Relaxed surfaces of Mo2O5 (P4/n)

Miller indices refer to the conventional cell with roughly a = 6.8 Å, c = 4.2 Å. A slab's termination, or an adsorbate's site, needn't be the most stable one. Unless it was free, the lattice is the bulk crystal's, which may come from another functional.

A (001) slab (8 Mo and 20 O atoms, net moment 4 μB), relaxed in r2SCAN+U with the first 16 atoms held:
28
Lattice="6.7435 0 0 0 6.7435 0 0 0 21.7225" pbc="T T F"
Mo 5.058 1.686 7.508
Mo 1.686 5.058 7.508
O 6.47 1.329 8.523
O 3.645 2.043 8.523
O 1.329 3.645 8.523
O 5.058 5.058 8.548
O 2.043 6.47 8.523
Mo 1.686 1.686 8.976
Mo 5.058 5.058 10.247
O 4.701 0.273 10.7
O 1.686 1.686 10.675
O 5.414 3.099 10.7
O 3.099 4.701 10.7
O 0.273 5.414 10.7
Mo 5.058 1.686 11.715
Mo 1.686 5.058 11.715
Mo 5.058 5.057 6.152
O 4.729 0.337 6.442
O 5.387 3.033 6.44
O 3.029 4.701 6.445
O 0.345 5.415 6.441
O 1.685 1.688 6.931
O 5.058 5.057 12.292
O 6.399 1.329 12.782
O 3.715 2.042 12.779
O 1.357 3.71 12.783
O 2.015 6.406 12.781
Mo 1.685 1.686 13.07

A (001) slab with OH added as an adsorbate (1 H, 8 Mo and 21 O atoms, net moment 1 μB), relaxed in r2SCAN+U with the first 8 atoms held:
30
Lattice="6.7435 0 0 0 6.7435 0 0 0 21.7225" pbc="T T F"
Mo 5.058 5.057 6.152
O 4.729 0.337 6.442
O 5.387 3.033 6.44
O 3.029 4.701 6.445
O 0.345 5.415 6.441
O 1.685 1.688 6.931
Mo 5.058 1.686 7.508
Mo 1.686 5.058 7.508
O 5.059 5.081 8.213
O 6.443 1.263 8.525
O 3.671 2.116 8.526
O 1.261 3.678 8.547
O 2.124 6.447 8.505
Mo 1.684 1.699 8.601
Mo 5.066 5.1 10.213
O 4.603 0.349 10.322
O 5.532 3.084 10.273
O 3.057 4.639 10.321
O 0.328 5.561 10.303
O 1.699 1.613 10.588
Mo 5.044 1.747 11.345
Mo 1.69 5.108 11.363
O 5.084 5.058 11.916
O 6.397 1.368 12.406
O 3.672 2.171 12.356
O 1.268 3.732 12.397
O 2.107 6.435 12.419
Mo 1.655 1.757 12.457
O 1.783 1.51 14.291
H 2.105 0.79 14.84

A (001) slab with OH added as an adsorbate (1 H, 8 Mo and 21 O atoms, net moment 3 μB), relaxed in r2SCAN+U with the first 8 atoms held:
30
Lattice="6.7435 0 0 0 6.7435 0 0 0 21.7225" pbc="T T F"
Mo 5.058 5.057 6.152
O 4.729 0.337 6.442
O 5.387 3.033 6.44
O 3.029 4.701 6.445
O 0.345 5.415 6.441
O 1.685 1.688 6.931
Mo 5.058 1.686 7.508
Mo 1.686 5.058 7.508
O 5.049 5.071 8.249
O 6.427 1.269 8.548
O 3.682 2.111 8.529
O 2.117 6.433 8.525
Mo 1.677 1.695 8.621
O 1.26 3.691 8.555
Mo 5.049 5.084 10.224
O 5.494 3.073 10.332
O 0.316 5.528 10.326
O 4.607 0.344 10.36
O 3.042 4.649 10.37
O 1.726 1.648 10.54
Mo 5.041 1.722 11.384
Mo 1.66 5.083 11.383
O 5.079 5.07 11.933
O 6.401 1.323 12.445
O 3.679 2.147 12.41
O 1.232 3.705 12.414
O 2.051 6.433 12.444
Mo 1.66 1.723 12.513
O 1.819 1.625 14.407
H 1.344 0.929 14.875

A (001) slab with OH added as an adsorbate (1 H, 8 Mo and 21 O atoms, net moment 3 μB), relaxed in r2SCAN+U with the first 8 atoms held:
30
Lattice="6.7435 0 0 0 6.7435 0 0 0 21.7225" pbc="T T F"
Mo 5.058 5.057 6.152
O 4.729 0.337 6.442
O 5.387 3.033 6.44
O 3.029 4.701 6.445
O 0.345 5.415 6.441
O 1.685 1.688 6.931
Mo 5.058 1.686 7.508
Mo 1.686 5.058 7.508
O 5.057 5.059 8.25
O 6.428 1.264 8.545
O 3.683 2.105 8.536
O 1.254 3.687 8.537
O 2.114 6.428 8.541
Mo 1.681 1.682 8.622
Mo 5.055 5.062 10.225
O 4.616 0.328 10.338
O 5.494 3.051 10.339
O 3.049 4.62 10.362
O 0.317 5.503 10.354
O 1.699 1.698 10.539
Mo 5.051 1.69 11.373
Mo 1.677 5.052 11.397
O 5.061 5.06 11.934
O 6.427 1.278 12.412
O 3.675 2.088 12.4
O 1.264 3.697 12.447
Mo 1.668 1.678 12.519
O 2.079 6.396 12.469
O 1.738 1.656 14.422
H 1.877 0.791 14.831

A (001) slab with OH added as an adsorbate (1 H, 8 Mo and 21 O atoms, net moment 3 μB), relaxed in r2SCAN+U with the first 8 atoms held:
30
Lattice="6.7435 0 0 0 6.7435 0 0 0 21.7225" pbc="T T F"
Mo 5.058 5.057 6.152
O 4.729 0.337 6.442
O 5.387 3.033 6.44
O 3.029 4.701 6.445
O 0.345 5.415 6.441
O 1.685 1.688 6.931
Mo 5.058 1.686 7.508
Mo 1.686 5.058 7.508
O 5.057 5.055 8.253
O 6.429 1.263 8.543
O 3.684 2.11 8.536
O 1.253 3.688 8.536
O 2.113 6.428 8.54
Mo 1.683 1.684 8.622
Mo 5.053 5.055 10.227
O 4.612 0.325 10.34
O 5.492 3.045 10.348
O 3.047 4.61 10.362
O 0.315 5.504 10.363
O 1.695 1.696 10.539
Mo 5.053 1.681 11.378
Mo 1.68 5.052 11.401
O 5.05 5.06 11.936
O 6.435 1.257 12.401
O 3.679 2.09 12.41
O 1.263 3.699 12.446
Mo 1.679 1.678 12.519
O 2.091 6.399 12.468
O 1.7 1.687 14.422
H 1.876 0.859 14.884

A (001) slab with O added as an adsorbate (8 Mo and 21 O atoms, net moment 2 μB), relaxed in r2SCAN+U with the first 8 atoms held:
29
Lattice="6.7435 0 0 0 6.7435 0 0 0 21.7225" pbc="T T F"
Mo 5.058 5.057 6.152
O 4.729 0.337 6.442
O 5.387 3.033 6.44
O 3.029 4.701 6.445
O 0.345 5.415 6.441
O 1.685 1.688 6.931
Mo 5.058 1.686 7.508
Mo 1.686 5.058 7.508
O 5.057 5.056 8.25
O 6.427 1.261 8.544
O 3.686 2.113 8.535
O 1.253 3.689 8.539
O 2.115 6.426 8.542
Mo 1.683 1.684 8.629
Mo 5.053 5.056 10.216
O 4.617 0.321 10.337
O 5.487 3.047 10.345
O 3.046 4.617 10.344
O 0.317 5.498 10.34
O 1.697 1.697 10.54
Mo 5.055 1.681 11.375
Mo 1.679 5.055 11.372
O 5.056 5.06 11.926
O 6.435 1.266 12.401
O 3.681 2.092 12.405
O 1.269 3.681 12.401
O 2.085 6.431 12.406
Mo 1.68 1.681 12.608
O 1.699 1.711 14.279

A (001) slab with O2H added as an adsorbate (1 H, 8 Mo and 22 O atoms, net moment 1 μB), relaxed in r2SCAN+U with the first 8 atoms held:
31
Lattice="6.7435 0 0 0 6.7435 0 0 0 21.7225" pbc="T T F"
Mo 5.058 5.057 6.152
O 4.729 0.337 6.442
O 5.387 3.033 6.44
O 3.029 4.701 6.445
O 0.345 5.415 6.441
O 1.685 1.688 6.931
Mo 5.058 1.686 7.508
Mo 1.686 5.058 7.508
O 5.065 5.07 8.21
O 6.44 1.257 8.523
O 3.676 2.104 8.536
O 1.246 3.676 8.532
O 2.133 6.444 8.514
Mo 1.685 1.691 8.607
O 3.08 4.586 10.243
Mo 5.072 5.077 10.199
O 0.319 5.556 10.25
O 4.627 0.34 10.347
O 5.534 3.059 10.299
O 1.683 1.655 10.586
Mo 1.702 5.07 11.262
Mo 5.049 1.731 11.378
O 5.077 5.041 11.904
O 1.261 3.704 12.287
O 2.156 6.404 12.289
O 3.673 2.136 12.411
O 6.401 1.352 12.454
Mo 1.671 1.712 12.472
O 1.772 0.964 14.252
O 1.406 2.316 14.603
H 0.452 2.238 14.784

A (001) slab with O2H added as an adsorbate (1 H, 8 Mo and 22 O atoms, net moment 3 μB), relaxed in r2SCAN+U with the first 8 atoms held:
31
Lattice="6.7435 0 0 0 6.7435 0 0 0 21.7225" pbc="T T F"
Mo 5.058 5.057 6.152
O 4.729 0.337 6.442
O 5.387 3.033 6.44
O 3.029 4.701 6.445
O 0.345 5.415 6.441
O 1.685 1.688 6.931
Mo 5.058 1.686 7.508
Mo 1.686 5.058 7.508
O 5.059 5.062 8.252
O 6.43 1.269 8.541
O 3.685 2.109 8.539
O 1.259 3.689 8.547
O 2.115 6.431 8.534
Mo 1.686 1.69 8.619
Mo 5.06 5.066 10.228
O 5.5 3.055 10.348
O 4.617 0.33 10.351
O 3.051 4.629 10.359
O 0.325 5.513 10.354
O 1.688 1.668 10.54
Mo 5.061 1.693 11.389
Mo 1.685 5.068 11.396
O 5.065 5.062 11.937
O 6.426 1.282 12.427
O 3.699 2.102 12.437
O 1.268 3.698 12.43
Mo 1.695 1.698 12.507
O 2.097 6.423 12.451
O 1.68 1.683 14.428
O 2.418 2.712 15.081
H 2.269 2.461 16.004

A (001) slab with O2H added as an adsorbate (1 H, 8 Mo and 22 O atoms, net moment 1 μB), relaxed in r2SCAN+U with the first 8 atoms held:
31
Lattice="6.7435 0 0 0 6.7435 0 0 0 21.7225" pbc="T T F"
Mo 5.058 5.057 6.152
O 4.729 0.337 6.442
O 5.387 3.033 6.44
O 3.029 4.701 6.445
O 0.345 5.415 6.441
O 1.685 1.688 6.931
Mo 5.058 1.686 7.508
Mo 1.686 5.058 7.508
O 5.044 5.047 8.213
O 6.441 1.265 8.537
O 3.67 2.115 8.515
O 1.252 3.671 8.519
O 2.115 6.441 8.532
Mo 1.682 1.681 8.599
Mo 5.03 5.044 10.22
O 4.57 0.311 10.286
O 5.485 3.04 10.333
O 3.027 4.589 10.331
O 0.3 5.507 10.296
O 1.721 1.726 10.588
Mo 5.028 1.656 11.365
Mo 1.641 5.025 11.369
O 5.05 5.079 11.921
O 6.402 1.236 12.406
Mo 1.637 1.623 12.442
O 3.671 2.031 12.405
O 1.205 3.666 12.378
O 2.028 6.381 12.437
O 1.79 1.91 14.294
O 2.465 2.914 14.996
H 2.174 2.725 15.9

A (001) slab with O2H added as an adsorbate (1 H, 8 Mo and 22 O atoms, net moment 1 μB), relaxed in r2SCAN+U with the first 8 atoms held:
31
Lattice="6.7435 0 0 0 6.7435 0 0 0 21.7225" pbc="T T F"
Mo 5.058 5.057 6.152
O 4.729 0.337 6.442
O 5.387 3.033 6.44
O 3.029 4.701 6.445
O 0.345 5.415 6.441
O 1.685 1.688 6.931
Mo 5.058 1.686 7.508
Mo 1.686 5.058 7.508
O 5.036 5.059 8.211
O 6.441 1.265 8.537
O 3.669 2.118 8.513
O 1.255 3.675 8.532
O 2.123 6.445 8.518
Mo 1.677 1.687 8.598
Mo 5.029 5.066 10.217
O 4.573 0.327 10.314
O 5.493 3.056 10.305
O 3.026 4.607 10.33
O 0.294 5.531 10.28
O 1.741 1.677 10.589
Mo 5.018 1.701 11.365
Mo 1.637 5.062 11.356
O 5.06 5.065 11.918
O 6.391 1.313 12.425
Mo 1.618 1.691 12.444
O 3.658 2.111 12.384
O 1.2 3.7 12.383
O 2.027 6.408 12.411
O 1.903 1.721 14.295
O 3.015 1.646 15.133
H 2.644 1.995 15.957

A (001) slab with O2H added as an adsorbate (1 H, 8 Mo and 22 O atoms, net moment 3 μB), relaxed in r2SCAN+U with the first 8 atoms held:
31
Lattice="6.7435 0 0 0 6.7435 0 0 0 21.7225" pbc="T T F"
Mo 5.058 5.057 6.152
O 4.729 0.337 6.442
O 5.387 3.033 6.44
O 3.029 4.701 6.445
O 0.345 5.415 6.441
O 1.685 1.688 6.931
Mo 5.058 1.686 7.508
Mo 1.686 5.058 7.508
O 5.07 5.069 8.228
O 6.435 1.252 8.526
O 3.682 2.11 8.54
O 1.251 3.686 8.54
O 2.124 6.434 8.529
Mo 1.688 1.689 8.621
Mo 5.078 5.069 10.201
O 4.623 0.323 10.323
O 5.533 3.067 10.276
O 3.071 4.6 10.297
O 0.333 5.535 10.325
O 1.672 1.663 10.553
Mo 5.078 1.713 11.323
Mo 1.718 5.082 11.331
O 5.065 5.037 11.91
O 2.182 6.44 12.335
O 6.433 1.313 12.359
O 3.723 2.152 12.374
O 1.287 3.735 12.407
Mo 1.732 1.735 12.508
O 1.316 1.096 14.368
O 2.092 2.282 14.589
H 1.426 2.949 14.831

A (001) slab with O2H added as an adsorbate (1 H, 8 Mo and 22 O atoms, net moment 1 μB), relaxed in r2SCAN+U with the first 8 atoms held:
31
Lattice="6.7435 0 0 0 6.7435 0 0 0 21.7225" pbc="T T F"
Mo 5.058 5.057 6.152
O 4.729 0.337 6.442
O 5.387 3.033 6.44
O 3.029 4.701 6.445
O 0.345 5.415 6.441
O 1.685 1.688 6.931
Mo 5.058 1.686 7.508
Mo 1.686 5.058 7.508
O 5.072 5.052 8.227
O 6.439 1.252 8.524
O 3.683 2.12 8.538
O 1.254 3.685 8.535
O 2.116 6.434 8.534
Mo 1.69 1.689 8.617
Mo 5.073 5.051 10.205
O 4.597 0.305 10.257
O 5.549 3.062 10.275
O 3.061 4.601 10.323
O 0.34 5.495 10.369
O 1.656 1.676 10.563
Mo 5.08 1.673 11.275
Mo 1.724 5.072 11.391
O 5.048 5.058 11.913
O 6.434 1.226 12.284
O 3.712 2.109 12.307
O 2.158 6.431 12.426
Mo 1.727 1.703 12.49
O 1.333 3.727 12.477
O 0.948 1.577 14.308
O 2.29 2.01 14.593
H 2.175 2.965 14.755

A (001) slab with O2H added as an adsorbate (1 H, 8 Mo and 22 O atoms, net moment 3 μB), relaxed in r2SCAN+U with the first 8 atoms held:
31
Lattice="6.7435 0 0 0 6.7435 0 0 0 21.7225" pbc="T T F"
Mo 5.058 5.057 6.152
O 4.729 0.337 6.442
O 5.387 3.033 6.44
O 3.029 4.701 6.445
O 0.345 5.415 6.441
O 1.685 1.688 6.931
Mo 5.058 1.686 7.508
Mo 1.686 5.058 7.508
O 5.061 5.071 8.233
O 6.432 1.256 8.532
O 3.683 2.109 8.537
O 1.248 3.685 8.54
O 2.13 6.434 8.525
Mo 1.685 1.689 8.621
Mo 5.065 5.076 10.206
O 5.514 3.061 10.328
O 3.071 4.596 10.278
O 0.314 5.551 10.272
O 4.621 0.342 10.382
O 1.686 1.66 10.549
Mo 1.694 5.085 11.277
Mo 5.044 1.729 11.399
O 5.075 5.046 11.914
O 1.245 3.729 12.32
O 2.141 6.451 12.273
O 3.686 2.185 12.423
O 6.379 1.34 12.496
Mo 1.666 1.738 12.501
O 1.813 0.957 14.347
O 1.412 2.312 14.587
H 0.462 2.232 14.785

A (001) slab with O2H added as an adsorbate (1 H, 8 Mo and 22 O atoms, net moment 3 μB), relaxed in r2SCAN+U with the first 8 atoms held:
31
Lattice="6.7435 0 0 0 6.7435 0 0 0 21.7225" pbc="T T F"
Mo 5.058 5.057 6.152
O 4.729 0.337 6.442
O 5.387 3.033 6.44
O 3.029 4.701 6.445
O 0.345 5.415 6.441
O 1.685 1.688 6.931
Mo 5.058 1.686 7.508
Mo 1.686 5.058 7.508
O 5.046 5.05 8.25
O 6.427 1.261 8.549
O 3.681 2.109 8.527
O 1.252 3.684 8.529
O 2.112 6.427 8.546
Mo 1.678 1.678 8.62
Mo 5.036 5.048 10.226
O 4.596 0.316 10.34
O 0.301 5.499 10.338
O 5.477 3.037 10.361
O 3.033 4.601 10.368
O 1.715 1.726 10.537
Mo 5.04 1.668 11.389
Mo 1.653 5.043 11.388
O 5.052 5.063 11.934
O 6.416 1.24 12.424
O 3.678 2.084 12.423
O 1.222 3.691 12.428
O 2.048 6.405 12.444
Mo 1.658 1.668 12.505
O 1.794 1.878 14.407
O 2.728 1.035 15.073
H 2.92 1.577 15.851

A (001) slab (8 Mo and 20 O atoms, net moment 4 μB), relaxed in r2SCAN+U with the first 8 atoms held:
28
Lattice="6.7435 0 0 0 6.7435 0 0 0 21.7225" pbc="T T F"
Mo 5.058 5.057 6.152
O 4.729 0.337 6.442
O 5.387 3.033 6.44
O 3.029 4.701 6.445
O 0.345 5.415 6.441
O 1.685 1.688 6.931
Mo 5.058 1.686 7.508
Mo 1.686 5.058 7.508
O 5.06 5.058 8.271
O 6.428 1.266 8.542
O 3.687 2.107 8.54
O 1.259 3.69 8.543
O 2.111 6.427 8.541
Mo 1.686 1.687 8.616
Mo 5.062 5.057 10.25
O 4.614 0.33 10.39
O 5.503 3.047 10.39
O 3.054 4.606 10.393
O 0.332 5.503 10.386
O 1.686 1.684 10.517
Mo 5.057 1.687 11.436
Mo 1.69 5.055 11.43
O 5.069 5.067 11.96
Mo 1.685 1.684 12.439
O 6.403 1.268 12.5
O 3.709 2.107 12.499
O 1.277 3.707 12.495
O 2.1 6.404 12.496
